Relaxed structures: R-3c Ga2O3(01-12) on P2/c ScNbO4(010)

1 cell of Ga2O3(01-12) on 1 of ScNbO4(010), with [2-1-10] along [100]; the film is strained by −2.8% and −4.9% in the plane and +4.8% along its normal. The learned potential PET-MAD placed the film on the substrate, for up to three pairs of terminations. DFT then relaxed up to 6 Å on each side of the interface, with the rest of the substrate held and the rest of the film rigid, and the same atoms of each slab alone.

The strained slab of R-3c Ga2O3(01-12) alone (20 Ga and 30 O atoms), relaxed in r2SCAN+rVV10:
50
Lattice="4.8177 0 0 0.1017 5.0879 0 0 0 30.72" pbc="T T F"
O 0.453 0.546 6.64
O 4.269 3.096 6.608
Ga 1.021 2.27 7.048
Ga 3.782 4.821 7.042
O 2.624 1.141 7.703
O 2.112 3.674 7.715
Ga 1.152 0.031 8.564
Ga 3.524 2.577 8.564
O 0.416 1.85 8.957
O 4.347 4.391 8.955
O 1.845 0.162 10.367
O 2.848 2.705 10.371
Ga 1.149 1.964 10.718
Ga 3.631 4.505 10.718
O 4.483 0.832 11.558
O 0.234 3.377 11.565
Ga 3.569 2.244 12.398
Ga 1.183 4.789 12.397
O 1.866 1.508 12.721
O 2.877 4.054 12.721
O 4.291 2.39 14.186
O 0.483 4.936 14.187
Ga 1.167 1.655 14.509
Ga 3.597 4.2 14.508
O 2.583 0.523 15.36
O 2.119 3.067 15.353
Ga 3.535 1.936 16.203
Ga 1.205 4.479 16.204
O 0.411 1.201 16.527
O 4.32 3.742 16.527
O 2.835 2.082 17.993
O 1.927 4.625 17.992
Ga 1.131 1.347 18.315
Ga 3.62 3.889 18.315
O 4.471 0.213 19.159
O 0.218 2.757 19.166
Ga 3.554 1.625 20.003
Ga 1.171 4.172 20.003
O 1.856 0.884 20.347
O 2.857 3.425 20.35
O 4.289 1.745 21.768
O 0.456 4.293 21.771
Ga 1.184 1.016 22.155
Ga 3.546 3.561 22.155
O 2.076 2.453 23.018
O 2.696 5.008 23.005
Ga 3.688 1.315 23.674
Ga 1.015 3.853 23.682
O 0.441 0.488 24.133
O 4.241 3.038 24.1
